Relaxed structures: PbSi3 on amorphous ZrO2

The learned potential PET-MAD made the oxide and the electrode by melting and quenching. DFT then relaxed the atoms toward forces of 0.1 eV/Å.

A periodic stack of oxide and electrode (O84Pb17Si50Zr42), relaxed in r2SCAN:
193
Lattice="10.5 0 0 0 10.5 0 0 0 28.4114" pbc="T T T"
Zr 6.221 8.116 0.153
Zr 7.706 1.402 0.314
Zr 3.75 10.24 0.369
Zr 3.493 3.072 0.779
O 6.736 10.101 0.802
O 7.143 3.301 0.982
Zr 9.611 6.45 1.118
O 1.654 2.318 1.231
O 0.121 4.819 1.198
O 5.567 6.287 1.212
O 4.489 8.566 1.236
O 9.561 2.255 1.375
O 7.845 7.858 1.441
O 1.974 10.073 1.365
O 1.963 7.25 1.612
O 4.423 1.286 1.726
O 10.113 10.029 1.879
O 3.572 4.566 2.147
Zr 3.817 6.806 2.327
O 7.617 1.147 2.513
O 8.291 5.305 2.472
Zr 8.151 9.557 2.463
Zr 0.648 1.483 2.687
Zr 8.143 3.239 2.809
Zr 1.21 8.566 2.908
O 9.914 7.388 3.056
Zr 5.573 0.967 3.439
O 3.215 8.439 3.55
O 6.211 2.933 3.673
O 6.431 9.614 3.651
O 2.233 2.459 3.824
O 9.932 2.701 3.856
O 2.133 5.998 4.025
O 1.128 10.468 3.986
Zr 3.183 4.302 4.126
O 4.749 5.932 4.146
Zr 8.658 6.217 4.238
O 8.957 9.696 4.451
O 3.994 0.473 4.701
O 8.113 4.156 4.803
O 7.33 7.333 5.193
O 1.063 8.246 5.2
Zr 3.379 9.104 5.418
O 6.604 1.043 5.472
O 4.285 3.114 5.471
O 10.05 5.602 5.531
Zr 7.184 9.63 5.618
Zr 2.672 1.761 5.746
Zr 6.45 3.163 5.738
Zr 10.045 3.446 5.734
O 1.644 4.111 5.769
Zr 0.131 10.072 5.753
Zr 1.471 6.306 5.923
Zr 5.432 6.65 5.913
O 0.469 1.615 6.044
O 5.316 8.806 5.968
O 3.382 7.107 6.231
O 2.172 10.306 6.498
O 6.056 4.897 6.606
O 8.878 9.932 6.95
O 8.404 2.805 6.962
Pb 8.183 6.077 8.242
Pb 2.902 3.657 8.343
Si 8.811 2.283 8.534
Si 4.671 0.888 8.638
Si 0.356 7.133 8.587
Si 8.62 10.409 8.569
Si 5.997 7.668 8.694
Pb 3.205 6.779 8.947
Pb 1.853 0.188 9.122
Si 0.363 3.15 9.312
Si 6.414 9.953 9.25
Si 9.586 8.625 9.878
Si 0.061 5.344 10.183
Si 5.375 2.281 10.369
Si 7.559 3.068 10.365
Si 6.326 6.719 10.808
Si 3.691 3.678 10.976
Si 8.226 5.197 10.998
Pb 4.081 9.122 11.028
Si 0.359 1.809 11.4
Si 4.059 5.835 11.704
Si 8.022 8.194 11.651
Si 7.117 10.339 11.663
Si 8.569 1.745 12.034
Pb 0.884 9.485 12.025
Si 1.518 5.537 12.057
Si 1.907 3.228 12.415
Pb 5.285 1.392 13.044
Si 8.616 6.434 13.095
Si 3.233 10.014 13.607
Si 0.217 5.937 13.966
Si 4.735 5.863 13.954
Si 8.13 2.966 14.121
Si 6.99 5.193 14.353
Si 3.827 7.958 14.626
Pb 10.255 0.351 14.667
Si 2.056 3.042 14.756
Pb 7.556 8.984 14.806
Si 10.262 3.8 14.99
Si 1.865 6.851 15.359
Si 3.142 1.02 15.462
Si 3.226 4.956 15.551
Si 7.404 1.326 15.704
Si 5.257 0.452 16.55
Si 7.306 5.441 16.689
Si 4.71 8.619 16.669
Si 9.72 8.955 16.779
Pb 5.146 3.55 16.931
Si 9.378 4.315 17.142
Si 1.016 7.58 17.354
Si 2.196 0.636 17.548
Si 10.432 0.468 17.707
Si 8.641 1.938 17.672
Si 6.414 7.378 17.735
Si 2.797 8.945 18.161
Si 7.986 8.94 18.382
Si 0.377 5.6 18.635
Si 5.296 0.603 18.996
Pb 3.354 5.478 19.061
Si 7.623 0.548 19.472
Pb 7.111 4.374 19.463
Pb 3.277 2.361 19.563
Pb 10.371 3.272 19.93
Si 4.241 9.168 20.001
Pb 9.856 7.749 20.052
Pb 0.795 0.196 20.33
Pb 5.94 7.027 20.42
O 3.768 9.344 21.628
O 4.901 3.583 21.906
O 2.623 5.592 21.86
O 9.477 6.292 21.961
O 8.267 2.343 22.128
O 0.924 3.631 22.204
O 7.905 8.731 22.292
Zr 7.839 0.169 22.385
Zr 3.566 7.272 22.546
O 5.922 0.894 22.714
Zr 0.713 5.638 22.771
Zr 6.541 3.239 22.896
O 9.868 0.306 22.981
O 1.613 7.745 23.038
Zr 4.057 0.243 23.246
Zr 10.024 2.596 23.231
O 2.935 1.84 23.279
Zr 3.407 3.877 23.285
Zr 8.099 6.924 23.268
O 7.034 5.125 23.434
O 4.436 5.885 23.655
Zr 0.412 9.295 23.867
O 9.819 4.526 23.964
O 4.2 8.741 24.203
O 1.932 5.048 24.302
O 9.73 7.716 24.282
O 5.22 3.437 24.454
O 6.458 7.715 24.481
O 2.122 10.071 24.623
O 7.699 10.451 24.64
O 8.297 2.578 24.666
O 0.314 1.796 24.943
O 4.645 0.676 25.194
Zr 5.821 5.884 25.23
O 8.193 6.226 25.412
Zr 6.162 9.464 25.488
O 3.028 3.176 25.587
Zr 2.212 1.333 25.85
Zr 8.787 4.288 25.771
Zr 9.037 0.999 25.908
Zr 3.037 8.336 25.911
O 10.193 9.641 25.862
O 3.8 6.426 26.097
O 1.346 7.258 26.088
Zr 5.199 2.503 26.291
O 6.718 4.223 26.328
Zr 2.084 5.253 26.261
Zr 9.29 7.7 26.37
O 0.112 4.692 26.638
O 7.577 8.684 26.823
O 6.731 1.294 26.893
O 4.829 9.126 27.102
O 8.985 2.732 27.226
O 6.042 6.609 27.15
O 2.315 9.711 27.267
O 0.865 1.369 27.362
O 3.703 1.504 27.56
O 9.081 0.221 27.867
O 4.909 3.78 27.93
O 2.232 4.101 27.96
O 8.465 5.795 27.989
O 10.222 8.007 28.207
Zr 0.443 9.963 28.244
Zr 0.263 3.319 28.32
Zr 6.543 5.004 28.378

A periodic stack of oxide and electrode (O84Pb17Si50Zr42), relaxed in r2SCAN:
193
Lattice="10.5 0 0 0 10.5 0 0 0 28.8439" pbc="T T T"
Zr 6.201 6.521 -0.001
Zr 7.879 9.675 0.042
O 4.332 0.054 0.092
O 3.641 3.471 0.093
Zr 1.401 5.864 0.101
Zr 3.357 8.833 0.156
Zr 7.573 2.849 0.268
O 0.29 1.208 0.481
Zr 1.736 2.625 0.755
O 4.469 7.017 0.782
O 8.15 1.008 0.929
O 5.69 2.032 0.852
O 6.313 4.65 1.072
O 2.001 7.564 1.209
O 6.312 9.347 1.316
O 7.709 7.004 1.371
O 1.586 4.474 1.621
O 10.312 6.403 1.562
Zr 4.674 3.79 1.827
O 9.1 9.366 1.822
O 3.172 1.617 1.931
Zr 8.684 5.313 2.099
Zr 5.061 0.45 2.17
O 8.543 3.129 2.246
Zr 9.677 0.972 2.264
O 3.748 9.278 2.28
Zr 0.313 8.124 2.529
O 0.78 2.334 2.81
Zr 3.776 7.268 2.922
Zr 7.347 8.488 2.901
O 0.782 10.153 2.916
O 3.6 5.168 2.971
O 5.834 7.134 3.156
O 5.263 2.561 3.274
O 6.684 0.007 3.405
Zr 2.161 1.003 3.64
O 10.025 4.668 3.722
Zr 1.56 4.401 3.773
O 1.784 7.435 3.826
O 9.23 7.665 3.796
O 7.412 5.037 3.871
O 9.059 1.216 4.257
O 4.029 0.454 4.381
Zr 8.523 3.311 4.441
O 2.723 2.91 4.457
O 4.14 7.258 4.976
O 7.092 8.534 4.972
Zr 6.155 6.309 5.059
Zr 4.745 2.906 5.242
Zr 7.132 0.25 5.33
O 6.843 2.302 5.428
O 1.567 0.597 5.627
O 1.84 5.266 5.631
O 5.144 4.734 5.721
O 9.835 2.986 5.945
Zr 2.213 7.246 5.859
Zr 8.909 7.899 5.872
O 0.335 7.795 6.226
Zr 3.707 0.009 6.348
Zr 10.267 1.103 6.282
O 7.741 6.38 6.325
O 8.872 10.074 6.257
O 5.671 10.296 6.581
O 3.993 1.944 6.864
O 2.939 8.787 7.018
Pb 1.622 4.236 7.839
Pb 6.606 3.983 8.63
Pb 6.639 8.937 8.601
Pb 4.352 6.166 8.801
Si 10.089 1.931 9.014
Pb 9.817 8.48 8.992
Pb 1.905 10.011 9.2
Pb 3.807 2.337 9.423
Si 8.036 0.748 9.63
Si 0.238 5.982 9.551
Si 9.238 4.15 9.656
Pb 7.548 6.502 10.575
Si 6.451 2.023 10.787
Si 4.68 8.251 10.813
Si 0.444 2.099 11.281
Si 5.11 0.136 11.393
Si 2.358 8.273 11.421
Si 8.762 9.894 11.397
Pb 3.809 4.99 11.64
Si 1.309 6.194 11.667
Si 9.335 3.764 11.986
Si 2.483 2.671 12.329
Si 0.023 0.273 12.631
Si 7.262 3.052 12.804
Si 6.872 9.856 12.763
Si 5.8 7.842 12.87
Si 3.572 0.742 13.036
Pb 8.886 7.589 13.332
Si 1.928 9.589 13.272
Si 0.049 5.149 13.499
Si 5.571 4.441 13.643
Si 1.323 3.353 14.273
Si 6.634 6.307 14.462
Si 10.249 1.558 14.569
Si 6.869 0.187 14.931
Si 8.063 2.146 14.869
Si 4.693 0.996 15.072
Pb 4.115 7.315 15.135
Si 4.796 3.307 15.556
Si 1.695 9.157 15.574
Si 9.83 5.579 15.875
Si 2.626 3.599 16.215
Si 0.322 0.34 16.461
Si 3.777 9.837 16.451
Si 7.559 6.225 16.616
Si 0.415 7.513 16.724
Si 7.147 9.576 16.975
Si 8.048 2.88 17.165
Si 6.226 4.317 17.181
Si 9.374 9.198 17.42
Si 10.222 3.796 17.547
Si 1.485 2.008 17.574
Si 7.224 1.045 18.323
Si 2.759 4.66 18.329
Pb 3.692 7.262 18.363
Si 3.247 0.478 18.547
Si 0.784 7.379 19.137
Si 4.881 4.116 19.215
Si 5.161 1.624 19.421
Si 0.68 4.947 19.438
Pb 8.183 5.926 19.487
Pb 6.121 8.843 19.649
Si 9.275 8.548 19.681
Pb 9.337 0.706 20.099
Si 5.55 6.131 20.404
Pb 1.578 2.544 20.53
Pb 2.486 9.15 20.563
O 7.676 0.32 21.942
Zr 6.054 1.511 21.941
O 7.248 3.077 21.923
O 4.934 6.479 21.96
O 2.368 4.804 22.385
O 4.503 2.711 22.779
Zr 4.208 4.72 22.858
O 0.889 7.13 22.945
O 7.179 8.268 22.948
Zr 5.095 8.501 22.999
O 10.476 10.266 22.977
O 10.337 3.205 23.064
O 5.072 0.02 23.158
O 9.021 5.457 23.255
Zr 0.624 5.22 23.363
Zr 8.278 3.508 23.518
Zr 8.526 9.925 23.52
O 2.362 0.287 23.939
Zr 1.32 8.845 23.886
O 6.491 5.043 23.955
O 3.358 8.138 23.989
Zr 0.595 1.513 24.127
Zr 7.74 6.739 24.238
O 8.886 1.491 24.319
Zr 3.943 1.463 24.425
O 2.288 2.783 24.406
O 9.358 8.178 24.426
O 6.287 2.304 24.65
O 3.972 5.224 24.796
O 5.707 7.767 24.945
O 7.381 10.1 25.219
O 0.598 4.808 25.385
O 8.097 3.832 25.61
O 1.47 7.631 25.63
O 0.38 9.999 25.552
Zr 5.794 4.207 25.755
Zr 3.431 6.967 25.81
Zr 7.633 1.604 26.043
O 4.567 0.422 26.113
O 0.507 2.118 26.051
O 4.091 2.991 26.118
O 8.613 6.414 26.068
Zr 2.076 3.603 26.337
Zr 10.074 7.979 26.386
Zr 5.849 9.306 26.379
Zr 9.494 4.608 26.977
O 5.767 5.661 27.073
O 2.638 5.675 27.23
O 4.174 8.249 27.159
O 6.317 2.884 27.336
Zr 0.644 0.457 27.387
O 8.852 2.386 27.55
O 6.79 0.347 27.564
O 2.366 1.743 27.696
O 10.463 6.465 27.714
O 6.907 8.191 27.748
O 9.522 9.478 27.685
Zr 4.555 1.771 27.875
O 0.796 3.946 28.045
O 1.761 9.451 28.026
O 8.595 4.707 28.826

A periodic stack of oxide and electrode (O84Pb17Si50Zr42), relaxed in r2SCAN:
193
Lattice="10.5 0 0 0 10.5 0 0 0 28.8219" pbc="T T T"
O 4.522 2.404 0.075
Zr 6.926 5.611 0.279
Zr 3.822 7.288 0.38
O 2.492 0.399 0.461
Zr 8.805 9.032 0.46
Zr 9.818 4.017 0.552
O 4.847 9.107 0.619
O 8.437 2.323 0.749
O 1.062 2.671 0.815
O 1.965 8.193 1.005
Zr 6.383 2.121 1.224
O 0.747 5.162 1.211
O 10.456 10.427 1.196
O 7.303 7.893 1.293
O 5.293 6.268 1.442
O 9.858 7.824 1.642
O 6.265 4.065 1.681
O 3.168 3.919 1.777
O 8.392 5.344 1.867
O 7.823 10.316 1.857
O 5.126 0.851 2.145
Zr 1.929 9.819 2.155
Zr 1.076 6.721 2.343
Zr 5.987 9.365 2.368
Zr 9.357 1.187 2.526
O 3.225 6.785 2.583
O 9.822 3.227 2.728
Zr 4.479 5.018 2.813
Zr 1.577 3.186 2.939
Zr 8.341 7.189 3.057
O 1.095 1.058 3.215
O 7.417 2.008 3.182
O 3.795 9.496 3.241
Zr 7.808 4.049 3.415
O 1.671 5.028 3.747
O 6.297 7.85 3.689
O 1.338 8.566 3.733
O 10.181 6.559 3.801
O 3.439 2.722 3.996
O 5.827 4.063 4.052
Zr 4.291 0.92 4.306
O 6.251 10.368 4.329
O 9.322 0.833 4.527
O 7.815 5.747 4.477
Zr 3.423 7.691 4.573
O 8.658 8.503 4.608
O 4.133 5.733 4.761
O 0.889 2.984 5.128
Zr 7.437 1.383 5.247
O 2.734 0.378 5.395
Zr 0.83 0.915 5.36
O 8.102 3.312 5.434
Zr 10.486 7.864 5.393
Zr 6.711 8.575 5.639
O 5.441 1.95 5.714
Zr 1.292 4.91 5.713
O 1.891 6.978 5.712
Zr 4.793 3.945 5.78
O 4.73 8.424 5.86
O 0.248 9.655 6.2
O 10.082 5.79 6.34
Zr 8.025 5.232 6.505
O 7.363 10.365 6.736
O 2.957 4.213 6.817
O 7.576 7.176 6.798
O 6.092 4.746 6.927
Pb 1.828 9.603 8.219
Si 7.299 0.114 8.421
Si 2.692 4.265 8.526
Pb 0.742 2.3 8.586
Pb 4.83 6.549 8.822
Pb 1.184 6.57 9.091
Si 8.065 3.953 9.185
Si 6.503 2.134 9.308
Pb 8.602 7.129 9.507
Si 6.135 8.887 9.507
Si 4.277 2.92 9.8
Pb 9.633 10.319 9.817
Si 2.792 1.142 10.325
Si 4.02 9.567 10.263
Si 6.65 5.281 10.542
Si 9.785 3.391 10.722
Si 2.896 7.619 10.869
Si 6.396 1.053 11.478
Si 4.957 4.212 11.719
Si 6.858 9.252 11.758
Si 9.568 1.487 12.053
Si 4.248 0.381 12.174
Si 8.01 6.047 12.298
Si 3.565 6.031 12.444
Pb 1.752 2.387 12.59
Si 9.966 4.71 12.671
Si 8.825 8.229 12.708
Pb 1.112 8.452 12.821
Si 7.56 1.772 13.34
Si 1.447 5.789 13.39
Si 5.254 9.26 13.511
Si 6.055 3.618 13.746
Si 4.712 7.094 14.218
Si 6.709 5.854 14.324
Si 6.712 0.089 14.839
Si 9.871 3.661 14.821
Pb 0.931 0.16 14.953
Pb 3.922 2.255 14.991
Si 8.515 7.288 14.955
Si 1.767 5.602 15.717
Si 1.525 3.304 15.978
Si 9.903 5.719 16.071
Si 7.855 9.125 16.236
Si 8.498 2.441 16.31
Si 3.599 7.033 16.334
Si 6.272 1.685 16.565
Pb 3.609 10.036 16.651
Si 9.338 0.287 16.974
Pb 0.891 8.16 17.094
Pb 5.335 4.526 17.318
Si 6.571 8.66 18.13
Si 1.109 2.683 18.178
Si 9.303 3.273 18.333
Si 0.823 0.336 18.36
Si 9.363 5.626 18.387
Si 4.601 7.406 18.525
Si 6.296 0.491 18.636
Si 8.508 1.188 19.218
Pb 3.24 3.65 19.548
Si 7.893 7.164 19.463
Si 5.909 5.848 19.844
Pb 2.913 9.328 19.8
Pb 1.067 6.476 19.951
Si 4.508 1.181 20.093
Si 10.055 10.287 20.337
Pb 6.692 2.945 20.499
Si 9.431 8.112 21.037
O 0.263 0.553 21.637
O 0.692 4.509 22.041
O 8.03 5.085 22.143
O 4.605 9.038 22.284
O 1.989 7.483 22.426
Zr 6.157 5.393 22.633
Zr 3.638 0.453 22.694
O 4 5.539 22.651
Zr 2.494 4.153 22.793
O 3.149 2.336 22.872
O 7.768 0.196 23.012
O 8.504 2.604 23.011
Zr 9.56 4.397 23.172
Zr 9.78 0.953 23.29
O 6.167 7.213 23.346
Zr 3.752 7.478 23.375
Zr 6.364 9.298 23.389
Zr 0.473 7.836 23.695
O 5.342 0.633 23.765
O 2.457 9.891 23.936
O 0.446 2.456 24.033
O 6.065 3.837 23.991
O 9.853 6.246 24.021
Zr 6.92 1.891 24.075
O 10.121 9.66 24.162
O 2.137 4.528 24.746
O 2.274 7.412 24.924
O 4.739 8.676 24.915
O 7.384 8.917 25.182
O 9.36 4.159 25.33
O 4.673 6.077 25.314
O 8.557 1.074 25.431
Zr 0.717 3.374 25.813
O 7.294 5.891 25.802
O 10.357 7.815 25.851
Zr 2.693 9.357 25.888
O 6.426 2.346 25.984
Zr 6.058 7.506 26.005
Zr 5.801 4.319 26.072
Zr 9.221 9.504 26.056
Zr 9.387 6.066 26.254
Zr 2.806 5.921 26.364
O 3.971 0.131 26.672
O 0.976 10.198 26.71
O 3.941 4.127 26.795
O 0.816 5.229 26.796
O 1.918 2.352 27.173
O 3.276 7.843 27.234
Zr 7.955 1.921 27.301
O 9.925 2.711 27.54
O 8.414 8.145 27.486
O 9.148 0.168 27.833
O 5.696 6.709 27.849
O 6.818 3.898 27.891
Zr 0.673 1.002 28.239
O 8.902 5.442 28.192
O 6.513 0.864 28.368
Zr 4.418 0.398 28.5
O 2.954 5.611 28.475
Zr 2.926 3.537 28.584
